Relaxed point defects in Sr3Zr2S2O5 (Cmc21)

Each is one defect in a periodic cell, named by the atoms that it adds and removes. Nearby atoms may have rearranged, and its site needn't be the most stable one. Unless it was free, the lattice is the bulk crystal's, which may come from another functional.

Zr in place of one O atom (O39S16Sr24Zr17, charge +2, atomic moments summing to 1.4 μB), loosely relaxed in r2SCAN:
96
Lattice="0 0 -11.7438 0 -11.7277 -5.8719 -11.9181 -2.9319 -5.8719" pbc="T T T"
O -10.128 -11.756 -20.401
S -7.393 -10.706 -19.135
Zr -10 -10.101 -19.04
Zr -9.071 -12.859 -18.676
O -10.004 -6.096 -17.825
O -2.044 -11.926 -17.362
O -9.744 -9.063 -17.302
S -7.388 -13.096 -16.54
Sr -7.69 -10.196 -16.189
S -4.665 -10.159 -16.183
Sr -7.845 -4.436 -16.207
Zr -2.056 -10.256 -16.149
Zr -9.897 -7.337 -16.123
S -7.28 -7.288 -16.149
Sr -4.294 -7.217 -16.133
Zr -10.004 -13.16 -15.96
O -0.013 -10.586 -15.934
O -9.974 -5.592 -14.942
O -10.196 -11.506 -14.791
O -1.844 -8.584 -14.817
O -2.294 -11.469 -14.431
O -9.821 -8.519 -14.379
O -2.172 -5.588 -14.411
O -9.445 -2.67 -14.422
Sr -6.765 -2.117 -13.976
Sr -7.52 -13.335 -13.446
Sr -0.025 -4.344 -13.359
S -7.329 -10.426 -13.271
Sr -0.315 -10.275 -13.318
Sr -4.292 -10.332 -13.224
Zr -9.938 -10.212 -13.166
Sr -7.714 -7.505 -13.199
S -4.686 -7.434 -13.212
Zr -2.095 -7.296 -13.196
S -7.266 -4.697 -13.151
Zr -9.87 -4.384 -13.247
Sr -4.103 -4.522 -13.107
S -4.396 -1.545 -13.1
O -0.077 -6.941 -13.036
O -1.795 -3.127 -11.952
O -1.897 -8.937 -11.871
O -10.12 -5.96 -11.899
O -10.249 -11.806 -11.763
O -9.926 -2.923 -11.702
O -2.057 -11.898 -11.538
O -9.696 -8.975 -11.509
O -2.285 -6.045 -11.483
S -7.308 -13.053 -10.64
Sr -11.906 -4.373 -10.394
Zr -9.911 -13.204 -10.288
Sr -7.686 -10.173 -10.305
S -4.678 -10.188 -10.28
Zr -9.895 -7.308 -10.296
S -7.282 -7.219 -10.266
Sr -4.268 -7.235 -10.264
Sr -0.117 -7.235 -10.323
Zr -2.073 -4.372 -10.269
Sr -7.733 -4.3 -10.263
Sr -0.019 -1.46 -10.348
Zr -2.066 -10.229 -10.236
O -0.021 -4.628 -10.168
S -4.692 -4.253 -10.222
Sr -4.108 -1.367 -10.226
O -0.065 -10.586 -10.005
O -1.969 -2.658 -9.06
O -1.894 -8.553 -8.958
O -10.087 -5.677 -8.986
O -9.739 -8.555 -8.595
O -9.522 -2.812 -8.649
O -2.245 -11.465 -8.54
O -2.172 -5.585 -8.533
O -0.001 -1.207 -7.509
Sr -4.261 -10.34 -7.351
Sr -0.101 -10.225 -7.363
Sr -0.035 -4.392 -7.419
O -11.842 -4.029 -7.373
Zr -2.043 -1.451 -7.38
Sr -7.707 -7.437 -7.34
S -4.698 -7.438 -7.334
Zr -2.09 -7.277 -7.325
S -7.23 -4.552 -7.317
Sr -4.216 -4.462 -7.271
Zr -9.84 -4.411 -7.339
S -4.639 -1.552 -7.323
O -0.058 -6.959 -7.187
O -1.921 -3.096 -6.06
O -1.831 -8.943 -6.007
O -2.3 -6.057 -5.599
O -9.84 -3.185 -5.587
Sr -0.086 -7.327 -4.527
O -0.026 -4.698 -4.386
Zr -2.062 -4.393 -4.392
Sr -3.97 -1.365 -4.434
S -4.723 -4.196 -4.268
O -1.807 -2.674 -3.165
Zr -1.921 -1.428 -1.478

Zr in place of one O atom (O39S16Sr24Zr17, charge +4), loosely relaxed in r2SCAN:
96
Lattice="0 0 -11.7438 0 -11.7277 -5.8719 -11.9181 -2.9319 -5.8719" pbc="T T T"
O -11.915 -13.501 -21.744
O -10.027 -11.864 -20.231
S -7.411 -10.716 -19.087
Zr -10.006 -10.071 -19.049
Zr -8.834 -12.922 -18.797
O -9.947 -6.067 -17.795
O -2.035 -11.89 -17.376
O -9.746 -9.082 -17.299
S -7.408 -13.086 -16.594
Sr -7.977 -4.519 -16.276
S -4.662 -10.162 -16.165
Sr -7.684 -10.192 -16.148
Zr -2.057 -10.24 -16.115
Zr -9.906 -7.367 -16.106
S -7.288 -7.303 -16.133
Sr -4.31 -7.225 -16.128
Zr -10.006 -13.168 -15.95
O -9.994 -5.579 -14.937
O -10.123 -11.484 -14.847
O -1.848 -8.567 -14.818
O -9.274 -2.698 -14.46
O -2.277 -11.459 -14.416
O -9.83 -8.513 -14.371
O -2.121 -5.591 -14.399
Sr -6.544 -2.51 -14.351
Sr -7.506 -13.326 -13.463
O -11.902 -4.098 -13.351
S -7.339 -10.431 -13.254
Sr -0.285 -10.287 -13.261
Zr -9.876 -4.4 -13.274
Sr -0.06 -4.336 -13.329
Sr -4.302 -10.33 -13.213
Zr -9.947 -10.217 -13.157
Sr -7.688 -7.539 -13.192
S -4.679 -7.421 -13.207
Zr -2.111 -7.312 -13.19
S -7.3 -4.758 -13.072
Sr -4.025 -4.519 -13.055
S -4.481 -1.49 -13.087
O -0.051 -7.047 -12.988
O -1.917 -8.934 -11.868
O -10.144 -5.885 -11.852
O -1.856 -3.118 -11.943
O -9.9 -2.692 -11.862
O -10.284 -11.791 -11.737
O -2.053 -11.882 -11.537
O -9.719 -8.953 -11.518
O -2.274 -6.027 -11.491
S -7.351 -12.971 -10.693
Sr -0.055 -1.462 -10.365
Zr -9.914 -13.226 -10.32
S -4.684 -10.185 -10.262
Sr -7.664 -10.149 -10.306
Zr -9.907 -7.289 -10.308
Sr -4.281 -7.228 -10.26
Sr -0.153 -7.218 -10.276
Zr -2.1 -10.211 -10.241
S -7.305 -7.227 -10.241
O -0.023 -4.618 -10.2
Zr -2.083 -4.371 -10.245
Sr -7.658 -4.327 -10.246
S -4.689 -4.243 -10.2
Sr -4.101 -1.357 -10.226
O -0.043 -10.512 -10.113
O -10.119 -5.686 -8.968
O -1.938 -2.657 -9.042
O -1.913 -8.562 -8.948
O -9.567 -2.781 -8.669
O -2.209 -11.469 -8.562
O -9.777 -8.568 -8.575
O -2.166 -5.589 -8.534
Zr -9.876 -4.433 -7.357
Sr -0.06 -4.403 -7.4
O -11.874 -4.075 -7.362
Zr -2.041 -1.441 -7.378
Sr -4.241 -10.32 -7.328
Sr -0.153 -10.252 -7.335
Sr -7.698 -7.418 -7.319
S -4.708 -7.428 -7.328
Zr -2.112 -7.284 -7.32
S -7.259 -4.525 -7.331
Sr -4.234 -4.46 -7.258
S -4.629 -1.551 -7.325
O -0.064 -6.978 -7.222
O -1.836 -8.929 -5.991
O -1.912 -3.066 -6.027
O -2.299 -6.042 -5.602
O -9.885 -3.167 -5.604
Sr -0.142 -7.3 -4.559
Sr -0.052 -1.467 -4.512
Sr -3.918 -1.338 -4.454
O -0.032 -4.675 -4.389
Zr -2.064 -4.392 -4.383
S -4.748 -4.196 -4.247
O -1.855 -2.673 -3.152
Zr -1.977 -1.428 -1.466

Zr in place of one O atom (O39S16Sr24Zr17, charge +6), loosely relaxed in r2SCAN:
96
Lattice="0 0 -11.7438 0 -11.7277 -5.8719 -11.9181 -2.9319 -5.8719" pbc="T T T"
Zr -10.075 -13.597 -21.892
O -10.144 -11.692 -20.755
O -11.874 -9.854 -19.3
S -7.402 -10.318 -19.094
Sr -7.667 -13.264 -19.048
Zr -9.97 -10.402 -18.957
O -9.934 -6.166 -17.941
O -10.161 -11.995 -17.834
O -2.291 -11.909 -17.448
O -9.82 -9.05 -17.449
Zr -2.143 -10.287 -16.165
Zr -9.901 -7.261 -16.205
Sr -4.28 -7.241 -16.168
Zr -9.869 -13.321 -16.136
S -7.292 -12.922 -16.132
O -0.101 -10.711 -16.106
Sr -7.71 -10.087 -16.141
S -4.731 -10.148 -16.126
S -7.258 -7.231 -16.143
Sr -7.629 -4.362 -16.139
O -11.843 -13.59 -16.016
O -9.99 -5.612 -14.953
O -10.146 -11.506 -14.928
O -1.935 -8.657 -14.833
O -2.199 -11.526 -14.47
O -9.707 -8.587 -14.497
O -2.178 -5.67 -14.529
O -9.799 -2.718 -14.29
Zr -10.056 -10.245 -13.486
Sr -0.135 -10.402 -13.266
Sr -7.64 -7.262 -13.265
Zr -2.051 -7.3 -13.261
Sr -4.254 -4.443 -13.253
Sr -0.184 -4.33 -13.301
S -4.696 -1.529 -13.277
Sr -7.604 -13.25 -13.235
Sr -4.114 -10.312 -13.25
S -4.638 -7.429 -13.166
Zr -9.882 -4.484 -13.187
S -7.27 -4.421 -13.218
O -11.913 -4.295 -13.111
O -11.908 -9.778 -12.973
S -7.603 -10.162 -12.578
O -9.978 -6.346 -12.152
O -1.678 -8.88 -11.882
O -1.884 -3.083 -11.931
O -10.213 -11.723 -11.748
O -2.044 -11.88 -11.586
O -2.077 -6.022 -11.59
O -9.736 -3.285 -11.414
Zr -8.958 -10.916 -10.466
Sr -0.116 -7.217 -10.444
Sr -0.173 -1.594 -10.438
S -7.418 -12.892 -10.256
S -4.36 -10.222 -10.35
Zr -1.892 -10.222 -10.285
O -11.913 -7.603 -10.332
Zr -9.922 -7.136 -10.335
Sr -3.971 -7.143 -10.307
S -7.348 -6.814 -10.3
Zr -2.089 -4.359 -10.307
S -4.63 -4.273 -10.308
Sr -7.525 -4.069 -10.268
Sr -4.262 -1.363 -10.299
O 0.001 -4.555 -10.232
Sr -6.668 -9.268 -9.763
O -9.504 -9.115 -9.753
O -10.184 -5.717 -8.989
O -1.908 -2.752 -8.989
O -1.701 -8.594 -8.949
O -2.174 -5.703 -8.663
O -2.094 -11.512 -8.595
O -9.705 -2.629 -8.465
S -4.697 -7.51 -7.478
Sr -0.156 -4.29 -7.515
Sr -0.109 -10.343 -7.418
Zr -9.899 -4.389 -7.355
Zr -2.092 -1.457 -7.364
Sr -4.069 -10.378 -7.278
Zr -2.062 -7.304 -7.34
Sr -4.236 -4.458 -7.347
S -7.266 -4.402 -7.333
S -4.693 -1.49 -7.331
Sr -7.674 -7.204 -7.206
O -2.006 -3.119 -6.078
O -1.879 -8.976 -6.042
O -2.293 -6.085 -5.668
O -9.758 -3.338 -5.539
Zr -2.109 -4.389 -4.452
Sr -0.15 -1.435 -4.503
Sr -0.319 -7.252 -4.411
S -4.696 -4.276 -4.421
Sr -4.109 -1.411 -4.429
O -1.902 -2.751 -3.135
Zr -2.097 -1.449 -1.503
O -0.007 -1.219 -1.348

Zr in place of one O atom (O39S16Sr24Zr17, charge -2), loosely relaxed in r2SCAN:
96
Lattice="0 0 -11.7438 0 -11.7277 -5.8719 -11.9181 -2.9319 -5.8719" pbc="T T T"
Zr -9.905 -13.214 -22.003
O -10.475 -11.681 -20.579
Sr -11.879 -7.305 -19.259
Sr -11.881 -13.25 -19.204
S -7.287 -10.34 -19.17
Sr -7.704 -13.258 -19.075
Zr -9.937 -10.273 -19.068
O -10.03 -6.127 -17.856
O -9.987 -11.985 -17.804
O -2.201 -12.009 -17.343
O -9.741 -9.05 -17.318
Sr -11.887 -4.407 -16.281
S -7.235 -13.149 -16.152
O -0.034 -10.634 -16.178
Zr -2.034 -10.286 -16.179
Sr -11.854 -10.19 -16.156
Sr -7.735 -10.228 -16.189
S -4.656 -10.169 -16.205
S -7.259 -7.255 -16.167
Sr -4.27 -7.238 -16.166
Zr -9.836 -13.198 -16.13
Zr -9.86 -7.334 -16.148
Sr -7.754 -4.312 -16.114
O -11.864 -13.526 -16.008
O -9.951 -5.59 -14.962
O -10.033 -11.571 -14.89
O -1.949 -8.608 -14.857
O -2.105 -5.665 -14.52
O -2.167 -11.451 -14.414
O -9.812 -8.49 -14.396
O -9.714 -2.699 -14.398
S -7.182 -10.325 -13.363
Sr -11.831 -13.16 -13.319
Sr -4.17 -10.285 -13.288
Sr -7.761 -13.202 -13.181
Sr -7.732 -7.393 -13.199
S -4.648 -7.383 -13.212
Zr -2.024 -7.318 -13.172
S -7.23 -4.472 -13.182
Zr -9.842 -4.413 -13.216
Sr -4.172 -4.432 -13.2
O -11.908 -4.221 -13.217
S -4.671 -1.512 -13.211
Zr -9.861 -10.187 -13.132
O -0.034 -6.945 -12.993
O -9.999 -6.151 -12.051
O -9.918 -11.995 -11.982
O -1.783 -9.043 -11.986
O -1.919 -3.189 -12.044
O -2.058 -12.019 -11.478
O -2.24 -6.091 -11.484
O -9.786 -3.245 -11.466
Sr -7.093 -10.048 -10.5
Zr -9.862 -7.428 -10.36
Sr -11.832 -4.459 -10.369
Zr -1.935 -10.283 -10.299
Zr -9.66 -10.24 -10.304
S -4.445 -10.173 -10.326
S -7.197 -7.18 -10.263
Sr -4.214 -7.212 -10.276
Zr -2.058 -4.366 -10.316
S -4.671 -4.276 -10.273
Sr -4.204 -1.391 -10.265
S -7.253 -13.068 -10.246
O -0.015 -4.592 -10.193
Sr -7.757 -4.364 -10.229
O -1.893 -8.54 -9.098
O -1.949 -2.642 -9.104
O -9.948 -5.625 -8.991
O -9.815 -8.561 -8.553
O -2.199 -5.585 -8.596
O -2.132 -11.407 -8.495
O -9.715 -2.686 -8.516
Sr -4.212 -10.31 -7.359
Sr -7.798 -7.381 -7.378
S -4.7 -7.422 -7.373
Zr -2.07 -7.307 -7.44
O -0.064 -7.087 -7.396
Sr -0.013 -4.413 -7.45
Zr -2.042 -1.442 -7.369
S -7.229 -4.456 -7.291
Sr -4.187 -4.45 -7.317
Zr -9.843 -4.399 -7.349
S -4.659 -1.504 -7.33
O -1.998 -3.173 -6.18
O -1.894 -8.965 -6.07
O -2.313 -6.011 -5.719
O -9.765 -3.212 -5.597
Sr -0.542 -7.127 -4.561
O -0.08 -4.416 -4.362
S -4.715 -4.295 -4.372
Zr -2.103 -4.304 -4.441
Sr -4.188 -1.401 -4.403
O -2.035 -2.606 -3.215
Zr -2.046 -1.412 -1.488
O -0.005 -1.247 -1.43

Zr in place of one O atom (O39S16Sr24Zr17, charge +3, atomic moments summing to 0.7 μB), loosely relaxed in r2SCAN:
96
Lattice="0 0 -11.7438 0 -11.7277 -5.8719 -11.9181 -2.9319 -5.8719" pbc="T T T"
O -10.136 -11.832 -20.289
S -7.381 -10.698 -19.139
Zr -10.001 -10.091 -19.045
Zr -8.943 -12.843 -18.706
O -9.992 -6.089 -17.818
O -2.031 -11.902 -17.375
O -9.754 -9.09 -17.285
S -7.4 -13.072 -16.592
Sr -7.669 -10.176 -16.176
S -4.658 -10.157 -16.178
S -7.286 -7.293 -16.151
Sr -7.895 -4.473 -16.239
Zr -2.052 -10.246 -16.132
Zr -9.903 -7.352 -16.114
Sr -4.307 -7.213 -16.129
Zr -10.029 -13.2 -15.943
O -0.006 -10.587 -15.909
O -9.974 -5.585 -14.944
O -10.187 -11.53 -14.796
O -1.837 -8.584 -14.804
O -2.285 -11.466 -14.427
O -9.83 -8.524 -14.377
O -2.154 -5.591 -14.409
O -9.353 -2.669 -14.428
Sr -6.691 -2.287 -14.145
Sr -7.498 -13.337 -13.471
O -11.908 -4.124 -13.371
S -7.336 -10.434 -13.279
Sr -0.307 -10.294 -13.295
Zr -9.863 -4.385 -13.257
Sr -0.04 -4.349 -13.343
Sr -4.3 -10.334 -13.227
Zr -9.948 -10.223 -13.161
Sr -7.71 -7.525 -13.2
S -4.679 -7.433 -13.21
Zr -2.098 -7.303 -13.189
S -7.272 -4.74 -13.123
Sr -4.074 -4.519 -13.082
S -4.429 -1.52 -13.088
O -0.066 -6.967 -13.013
O -1.881 -8.927 -11.858
O -10.127 -5.932 -11.884
O -1.813 -3.114 -11.946
O -9.914 -2.848 -11.754
O -10.263 -11.787 -11.727
O -2.057 -11.884 -11.544
O -9.704 -8.966 -11.517
O -2.287 -6.031 -11.486
S -7.327 -13.023 -10.69
Sr -0.033 -1.465 -10.353
Zr -9.91 -13.221 -10.289
Sr -7.669 -10.162 -10.325
S -4.678 -10.177 -10.283
Zr -9.899 -7.304 -10.304
S -7.291 -7.22 -10.265
Sr -4.284 -7.22 -10.264
Sr -0.136 -7.221 -10.294
Zr -2.079 -4.368 -10.259
Sr -7.713 -4.312 -10.264
Zr -2.09 -10.218 -10.237
O -0.023 -4.619 -10.179
S -4.695 -4.237 -10.208
Sr -4.078 -1.359 -10.226
O -0.06 -10.575 -10.052
O -1.957 -2.654 -9.053
O -10.097 -5.682 -8.981
O -1.891 -8.565 -8.941
O -9.504 -2.809 -8.67
O -2.24 -11.463 -8.553
O -9.744 -8.568 -8.595
O -2.17 -5.587 -8.536
Sr -0.043 -4.396 -7.406
O -11.851 -4.032 -7.395
Zr -2.04 -1.448 -7.377
Sr -4.26 -10.332 -7.347
Sr -0.137 -10.227 -7.336
Sr -7.695 -7.432 -7.344
S -4.701 -7.433 -7.334
Zr -2.103 -7.276 -7.32
S -7.243 -4.547 -7.324
Sr -4.227 -4.46 -7.259
Zr -9.857 -4.43 -7.343
S -4.63 -1.552 -7.327
O -0.063 -6.963 -7.195
O -1.83 -8.923 -5.987
O -1.919 -3.078 -6.043
O -2.316 -6.039 -5.603
O -9.865 -3.182 -5.59
Sr -0.111 -7.313 -4.535
Sr -0.019 -1.473 -4.528
O -0.032 -4.682 -4.391
Zr -2.07 -4.391 -4.383
Sr -3.947 -1.35 -4.442
S -4.752 -4.173 -4.238
O -1.832 -2.671 -3.16
Zr -1.941 -1.424 -1.477

Zr in place of one O atom (O39S16Sr24Zr17, charge +1, atomic moments summing to 0.7 μB), loosely relaxed in r2SCAN:
96
Lattice="0 0 -11.7438 0 -11.7277 -5.8719 -11.9181 -2.9319 -5.8719" pbc="T T T"
O -10.19 -11.703 -20.463
S -7.403 -10.696 -19.125
Zr -10.003 -10.127 -19.02
Zr -9.085 -12.837 -18.654
O -10.008 -6.087 -17.822
O -2.052 -11.948 -17.356
O -9.754 -9.045 -17.297
S -7.384 -13.097 -16.551
Zr -2.042 -10.262 -16.165
Sr -7.713 -10.204 -16.19
S -4.662 -10.159 -16.186
Sr -11.907 -4.375 -16.207
Sr -7.85 -4.411 -16.191
Zr -9.897 -7.321 -16.116
S -7.277 -7.282 -16.147
Sr -4.283 -7.22 -16.128
Zr -9.996 -13.147 -16.013
O -0.009 -10.58 -15.953
O -9.979 -5.608 -14.922
O -10.191 -11.5 -14.791
O -1.851 -8.581 -14.824
O -9.518 -2.707 -14.458
O -2.286 -11.47 -14.435
O -9.81 -8.519 -14.385
O -2.181 -5.584 -14.404
Sr -6.835 -2.067 -13.91
Sr -7.548 -13.328 -13.444
Sr -0.002 -4.349 -13.354
S -7.317 -10.417 -13.265
Sr -0.309 -10.265 -13.341
Sr -4.272 -10.329 -13.222
Zr -9.93 -10.219 -13.175
Sr -7.735 -7.491 -13.189
S -4.692 -7.43 -13.209
Zr -2.096 -7.293 -13.194
S -7.248 -4.696 -13.154
Zr -9.845 -4.358 -13.216
Sr -4.117 -4.521 -13.115
S -4.404 -1.558 -13.123
O -0.087 -6.94 -13.01
O -1.796 -3.137 -11.961
O -1.922 -8.953 -11.888
O -10.108 -6.002 -11.913
O -10.229 -11.811 -11.787
O -9.93 -3.001 -11.63
O -2.073 -11.909 -11.532
O -9.685 -8.986 -11.507
O -2.291 -6.056 -11.469
S -7.28 -13.067 -10.634
Sr -11.889 -4.361 -10.387
Zr -9.88 -13.178 -10.254
Sr -7.701 -10.172 -10.288
S -4.686 -10.192 -10.281
Zr -9.89 -7.317 -10.293
S -7.272 -7.209 -10.264
Sr -4.258 -7.237 -10.256
Sr -0.11 -7.226 -10.314
Zr -2.072 -4.37 -10.272
Sr -7.752 -4.29 -10.262
Zr -2.064 -10.232 -10.236
O -0.025 -4.629 -10.167
S -4.694 -4.253 -10.226
Sr -4.122 -1.369 -10.23
O -0.071 -10.565 -10.009
O -1.963 -2.655 -9.064
O -1.921 -8.534 -8.976
O -10.074 -5.678 -8.989
O -9.723 -8.576 -8.609
O -9.525 -2.805 -8.643
O -2.243 -11.459 -8.535
O -2.178 -5.577 -8.528
O -0.001 -1.212 -7.48
Sr -4.262 -10.342 -7.356
Sr -0.038 -10.24 -7.379
Sr -0.012 -4.378 -7.423
O -11.842 -4.039 -7.388
Zr -2.037 -1.451 -7.376
Sr -7.72 -7.453 -7.341
S -4.697 -7.431 -7.325
Zr -2.078 -7.276 -7.323
S -7.221 -4.557 -7.313
Sr -4.21 -4.456 -7.275
Zr -9.828 -4.391 -7.34
S -4.648 -1.549 -7.329
O -0.052 -6.949 -7.194
O -1.926 -3.113 -6.073
O -1.82 -8.958 -6.028
O -2.298 -6.072 -5.59
O -9.836 -3.16 -5.617
Sr -0.05 -7.342 -4.527
O -0.024 -4.713 -4.377
Zr -2.055 -4.399 -4.393
Sr -3.998 -1.375 -4.438
S -4.72 -4.213 -4.281
O -1.808 -2.676 -3.172
Zr -1.92 -1.432 -1.483

Zr in place of one O atom (O39S16Sr24Zr17, charge +5, atomic moments summing to 0.5 μB), loosely relaxed in r2SCAN:
96
Lattice="0 0 -11.7438 0 -11.7277 -5.8719 -11.9181 -2.9319 -5.8719" pbc="T T T"
O -11.915 -13.507 -21.734
O -10.096 -11.897 -20.133
S -7.442 -10.721 -19.104
Zr -9.986 -10.022 -19.076
Zr -8.839 -12.967 -18.876
O -9.955 -6.082 -17.795
O -2.026 -11.883 -17.385
O -9.743 -9.129 -17.282
S -7.45 -13.096 -16.624
Sr -7.986 -4.528 -16.268
S -4.661 -10.165 -16.175
Sr -7.645 -10.191 -16.144
Zr -2.064 -10.241 -16.117
Zr -9.905 -7.385 -16.104
S -7.288 -7.301 -16.138
Sr -4.302 -7.23 -16.128
Zr -9.977 -13.199 -15.908
O -10.082 -11.471 -14.893
O -9.988 -5.583 -14.934
O -1.848 -8.578 -14.811
O -9.216 -2.701 -14.474
O -2.293 -11.474 -14.43
O -9.83 -8.505 -14.364
O -2.107 -5.601 -14.406
Sr -6.464 -2.569 -14.395
Sr -7.501 -13.314 -13.413
O -11.91 -4.096 -13.391
S -7.334 -10.421 -13.261
Sr -0.328 -10.309 -13.267
Zr -9.904 -4.416 -13.285
Sr -0.084 -4.331 -13.325
Sr -4.306 -10.329 -13.219
Zr -9.942 -10.212 -13.165
Sr -7.664 -7.523 -13.206
S -4.668 -7.413 -13.206
Zr -2.097 -7.314 -13.19
S -4.491 -1.479 -13.071
O -0.031 -7.053 -12.973
S -7.33 -4.723 -13.029
Sr -4.001 -4.522 -13.044
O -1.9 -8.921 -11.854
O -10.174 -5.862 -11.854
O -1.858 -3.111 -11.933
O -9.999 -2.569 -11.927
O -10.285 -11.802 -11.749
O -2.033 -11.875 -11.549
O -9.721 -8.954 -11.52
O -2.269 -6.019 -11.499
S -7.37 -12.94 -10.642
Sr -0.076 -1.473 -10.359
Zr -9.933 -13.238 -10.349
S -4.668 -10.18 -10.267
Sr -7.621 -10.124 -10.338
Zr -9.912 -7.274 -10.325
Sr -4.274 -7.229 -10.264
Sr -0.181 -7.207 -10.254
Zr -2.087 -10.207 -10.243
S -7.309 -7.221 -10.247
O -0.017 -4.618 -10.2
Zr -2.083 -4.371 -10.243
Sr -7.604 -4.343 -10.203
S -4.68 -4.244 -10.195
Sr -4.091 -1.358 -10.214
O -0.025 -10.492 -10.095
O -10.106 -5.672 -8.98
O -1.945 -2.669 -9.033
O -1.916 -8.578 -8.933
O -2.206 -11.488 -8.58
O -9.792 -8.533 -8.565
O -9.581 -2.764 -8.632
O -2.155 -5.606 -8.546
Sr -0.078 -4.415 -7.395
O -11.875 -4.086 -7.37
Zr -2.052 -1.449 -7.377
Sr -4.228 -10.318 -7.339
Sr -0.18 -10.256 -7.339
Sr -7.668 -7.4 -7.318
S -4.706 -7.427 -7.331
Zr -2.118 -7.289 -7.319
Zr -9.886 -4.461 -7.344
S -7.264 -4.513 -7.31
Sr -4.229 -4.46 -7.259
S -4.634 -1.551 -7.312
O -0.059 -6.997 -7.241
O -1.843 -8.925 -5.983
O -1.913 -3.06 -6.019
O -2.291 -6.038 -5.61
O -9.889 -3.171 -5.598
Sr -0.161 -7.297 -4.571
Sr -0.08 -1.466 -4.487
Sr -3.899 -1.327 -4.452
O -0.028 -4.671 -4.396
Zr -2.06 -4.394 -4.383
S -4.739 -4.213 -4.254
O -1.863 -2.687 -3.139
Zr -1.985 -1.428 -1.461

Zr in place of one S atom (O40S15Sr24Zr17, charge +2, atomic moments summing to 1.1 μB), loosely relaxed in r2SCAN:
96
Lattice="0 0 -11.7438 0 -11.7277 -5.8719 -11.9181 -2.9319 -5.8719" pbc="T T T"
O -9.919 -11.473 -20.781
Sr -11.856 -13.15 -19.11
Sr -7.822 -13.25 -19.066
S -4.75 -12.846 -19.096
Zr -9.825 -10.252 -19.089
Sr -11.897 -7.365 -19.128
O -9.787 -11.968 -17.871
O -9.859 -6.141 -17.865
O -2.006 -11.872 -17.48
O -9.83 -9.061 -17.364
O -11.912 -13.251 -16.471
S -4.755 -10.228 -16.506
Zr -9.849 -13.206 -16.187
Sr -11.916 -10.213 -16.214
Zr -9.878 -7.319 -16.163
S -7.268 -13.148 -16.118
Sr -7.855 -10.223 -16.124
Zr -2.004 -10.234 -16.066
S -7.284 -7.296 -16.144
Sr -4.264 -7.308 -16.129
Sr -7.747 -4.381 -16.149
O -0.01 -10.419 -15.895
O -10.072 -11.551 -14.856
O -2.091 -8.538 -14.912
O -10.07 -5.628 -14.911
O -2.296 -11.497 -14.479
O -9.779 -8.552 -14.452
O -2.126 -5.594 -14.382
O -9.802 -2.687 -14.425
Sr -11.719 -13.154 -13.259
Sr -7.715 -13.233 -13.203
S -7.28 -10.319 -13.204
Sr -4.244 -10.3 -13.179
Zr -9.881 -10.208 -13.21
Sr -7.714 -7.36 -13.214
S -4.713 -7.344 -13.199
Zr -2.096 -7.293 -13.202
Zr -9.908 -4.389 -13.211
S -7.297 -4.445 -13.224
Sr -4.267 -4.364 -13.221
Zr -1.99 -1.545 -13.236
O -0.022 -7.333 -13.113
O -2.19 -9.062 -11.994
O -10.059 -6.108 -11.996
O -2.204 -3.192 -11.995
O -10.034 -11.897 -11.917
O -2.279 -11.972 -11.51
O -9.842 -9.05 -11.478
O -9.783 -3.201 -11.486
O -2.127 -6.16 -11.441
Zr -1.991 -10.277 -10.38
Zr -9.864 -13.19 -10.256
S -7.293 -13.16 -10.277
Sr -7.862 -10.232 -10.285
Zr -9.915 -7.32 -10.3
S -7.307 -7.303 -10.277
Sr -4.241 -7.32 -10.268
O -0.042 -4.569 -10.29
Sr -7.731 -4.38 -10.285
S -4.713 -4.356 -10.266
Zr -2.111 -4.408 -10.295
Sr -4.179 -1.413 -10.288
Sr -0.002 -1.396 -10.312
S -4.753 -10.256 -9.921
O -9.979 -5.626 -9.068
O -1.92 -2.694 -9.054
O -1.898 -8.672 -8.941
O -1.693 -11.613 -8.687
O -2.248 -5.62 -8.552
O -9.983 -2.739 -8.61
O -9.831 -8.554 -8.537
Sr -0.007 -4.338 -7.49
O -0.013 -6.975 -7.353
Zr -9.88 -4.431 -7.36
S -4.706 -1.556 -7.362
Zr -5.884 -10.28 -7.335
Sr -3.143 -10.256 -7.35
S -4.749 -7.695 -7.33
Sr -7.843 -7.325 -7.337
Zr -1.998 -7.242 -7.325
Sr -4.284 -4.502 -7.324
S -7.295 -4.428 -7.345
Zr -2.094 -1.481 -7.347
O -0.054 -1.187 -7.276
O -1.94 -3.171 -6.114
O -1.672 -8.917 -6.002
O -9.944 -3.12 -5.688
O -2.255 -6.113 -5.619
Sr -0.016 -7.325 -4.467
Sr -0.032 -1.396 -4.465
S -4.718 -4.364 -4.404
Zr -2.089 -4.406 -4.409
Sr -4.254 -1.452 -4.416
O -0.051 -4.593 -4.303
O -2.124 -2.693 -3.195
O -0.009 -1.707 -1.308
